Relaxed structures: Pnma SrNbO3(010) on Pm-3m UO3(100)

1 cell of SrNbO3(010) on 2 of UO3(100), with [001] along [011]; the film is strained by +2.9% and +2.8% in the plane and −1.4% along its normal. The learned potential PET-MAD placed the film on the substrate, for up to three pairs of terminations. DFT then relaxed up to 6 Å on each side of the interface, with the rest of the substrate held and the rest of the film rigid, and the same atoms of each slab alone.

The interface (6 Nb, 48 O, 6 Sr and 10 U atoms), relaxed in r2SCAN+rVV10:
70
Lattice="4.1305 4.1305 0 -4.1305 4.1305 0 0 0 44.8" pbc="T T F"
O -4.093 4.109 7.004
O 1.879 4.49 8.731
O 0.348 2.189 8.818
U 4.094 4.108 8.785
O -0.429 6.019 8.779
O -1.961 3.721 8.873
U -0.039 4.107 8.862
O 4.051 4.109 10.69
O 0.026 4.147 11.045
U 0 0 12.987
O 0 2.065 12.987
O -2.065 4.13 12.987
U 0 4.131 12.987
O 2.065 4.13 12.987
O 0 6.196 12.987
O 0 0 15.052
O 0 4.131 15.052
U 0 0 17.117
O 0 2.065 17.117
O -2.065 4.13 17.117
U 0 4.131 17.117
O 2.065 4.13 17.117
O 0 6.196 17.117
O 0 0 19.183
O 0 4.131 19.183
U 0 0 21.248
O 0 2.065 21.248
O -2.065 4.13 21.248
U 0 4.131 21.248
O 2.065 4.13 21.248
O 0 6.196 21.248
O -0.024 0.331 23.325
O 0.052 3.608 23.5
O 0.178 6.172 24.299
U 0.119 4.247 25.309
U 0.118 7.963 25.265
O 0.105 1.631 25.859
O -1.927 3.881 25.881
O 2.165 3.837 25.951
O 0.109 5.693 26.705
Sr -2.146 5.913 27.629
Sr 2.361 5.872 27.643
O 0.047 3.412 28.029
O -3.918 4 27.985
Nb 0.127 3.787 29.829
O 2.192 3.774 29.823
O 0.121 5.815 29.798
Nb 0.126 7.897 29.821
O -1.939 3.756 30.065
O 0.134 1.671 30.17
Sr -1.933 5.827 31.813
Sr 2.198 5.806 31.812
O 0.272 3.897 31.861
O -0.026 7.709 31.858
O 0.207 1.679 33.707
O -1.942 3.661 33.689
Nb 0.131 3.745 33.834
Nb 0.12 7.866 33.834
O 0.042 5.808 33.932
O 2.188 3.826 33.95
O 0.031 3.657 35.811
O 0.22 7.952 35.81
Sr -1.957 5.839 35.975
Sr 2.155 5.821 35.975
Nb 0.091 3.75 37.717
O 2.179 3.759 37.674
O 0.11 5.817 37.682
Nb 0.123 7.909 37.718
O 0.109 1.688 37.776
O -1.952 3.76 37.783

The strained slab of Pnma SrNbO3(010) alone (6 Nb, 18 O and 6 Sr atoms), relaxed in r2SCAN+rVV10:
30
Lattice="4.1305 4.1305 0 -4.1305 4.1305 0 0 0 23.04" pbc="T T F"
O -0.239 3.713 6.612
O -3.632 3.807 6.611
Sr -1.939 5.65 6.871
Sr 2.202 5.997 6.871
O 2.197 3.76 8.25
Nb 0.158 3.762 8.496
O 0.13 5.823 8.463
Nb 0.109 7.88 8.496
O 0.135 1.693 8.611
O -1.934 3.753 8.82
O 0.349 3.869 10.486
O -0.098 7.793 10.487
Sr -1.918 5.793 10.605
Sr 2.221 5.815 10.603
O 0.215 1.698 12.369
O -1.934 3.679 12.351
Nb 0.139 3.764 12.496
Nb 0.127 7.885 12.496
O 2.196 3.845 12.612
O 0.05 5.827 12.594
O 0.04 3.676 14.473
O 0.228 7.971 14.472
Sr 2.163 5.84 14.636
Sr -1.949 5.858 14.637
O 2.187 3.778 16.336
O 0.118 5.836 16.344
O 0.117 1.707 16.438
O -1.944 3.779 16.445
Nb 0.099 3.769 16.379
Nb 0.131 7.928 16.38

The interface (6 Nb, 48 O, 6 Sr and 10 U atoms), relaxed in r2SCAN+rVV10:
70
Lattice="4.1305 4.1305 0 -4.1305 4.1305 0 0 0 44.8" pbc="T T F"
O -4.093 4.109 6.725
O 0.348 2.189 8.539
U 4.094 4.108 8.506
O 1.879 4.49 8.452
O -0.429 6.019 8.5
O -1.961 3.721 8.594
U -0.039 4.107 8.583
O 4.051 4.109 10.411
O 0.026 4.147 10.766
U 0 0 12.708
O 0 2.065 12.708
O -2.065 4.13 12.708
U 0 4.131 12.708
O 2.065 4.13 12.708
O 0 6.196 12.708
O 0 0 14.773
O 0 4.131 14.773
U 0 0 16.838
O 0 2.065 16.838
O -2.065 4.13 16.838
U 0 4.131 16.838
O 2.065 4.13 16.838
O 0 6.196 16.838
O 0 0 18.904
O 0 4.131 18.904
U 0 0 20.969
O 0 2.065 20.969
O -2.065 4.13 20.969
U 0 4.131 20.969
O 2.065 4.13 20.969
O 0 6.196 20.969
O 0.541 4.138 23.147
O 3.699 4.143 23.105
O -2.021 4.22 23.923
U -0.266 4.179 24.909
U -3.941 4.178 24.997
O -0.032 2.023 25.158
O 0.078 6.326 25.154
O 1.938 4.117 26.167
O -1.979 4.223 26.336
Nb 2.024 4.082 28.023
O 4.093 4.099 28.105
Nb -2.111 4.063 28.209
O 2.024 6.186 28.336
O 2.027 2.089 28.438
O -0.028 4.095 28.385
Sr -0.037 2.01 29.93
Sr -0.037 6.179 29.932
O -2.272 4.068 30.206
O 2.211 4.233 30.183
O -0.027 4.166 32.011
O 2.016 2.079 32.079
Nb 2.039 4.125 32.107
Nb -2.081 4.146 32.156
O -2.065 2.078 32.314
O 4.099 4.116 32.352
Sr 0.006 2.032 34.051
O 1.819 4.009 34.138
O -1.928 4.334 34.139
Sr 0.017 6.171 34.05
O -2.054 2.092 35.936
O 4.089 4.11 35.9
Nb -2.1 4.185 36.137
Nb 1.994 4.154 36.134
O 1.946 2.097 36.266
O -0.044 4.236 36.302
Sr -0.223 2.058 37.794
Sr -0.04 6.428 37.797
O -2.287 3.865 38.059
O 2.362 4.289 38.056

The strained slab of Pnma SrNbO3(010) alone (6 Nb, 18 O and 6 Sr atoms), relaxed in r2SCAN+rVV10:
30
Lattice="4.1305 4.1305 0 -4.1305 4.1305 0 0 0 23.04" pbc="T T F"
O -0.028 0.03 6.57
O 2.035 6.225 6.58
O 2.035 2.094 6.693
Nb -2.114 4.144 6.659
O -0.029 4.162 6.701
Nb 2.053 4.176 6.659
Sr -0.023 2.107 8.362
Sr -0.042 6.217 8.363
O -2.192 4.064 8.554
O 2.147 4.243 8.553
O 2.005 2.088 10.424
O -0.023 4.192 10.402
Nb 2.039 4.144 10.527
Nb -2.079 4.156 10.528
O -2.048 2.088 10.666
O 4.107 4.114 10.682
Sr 0.011 2.042 12.441
Sr 0.022 6.18 12.44
O 1.824 4.019 12.528
O -1.923 4.343 12.529
O -2.049 2.101 14.326
O 4.094 4.119 14.29
Nb -2.095 4.194 14.527
Nb 2 4.164 14.524
O 1.951 2.107 14.656
O -0.039 4.246 14.692
Sr -0.218 2.068 16.184
Sr -0.035 6.438 16.187
O -2.281 3.874 16.449
O 2.367 4.299 16.446
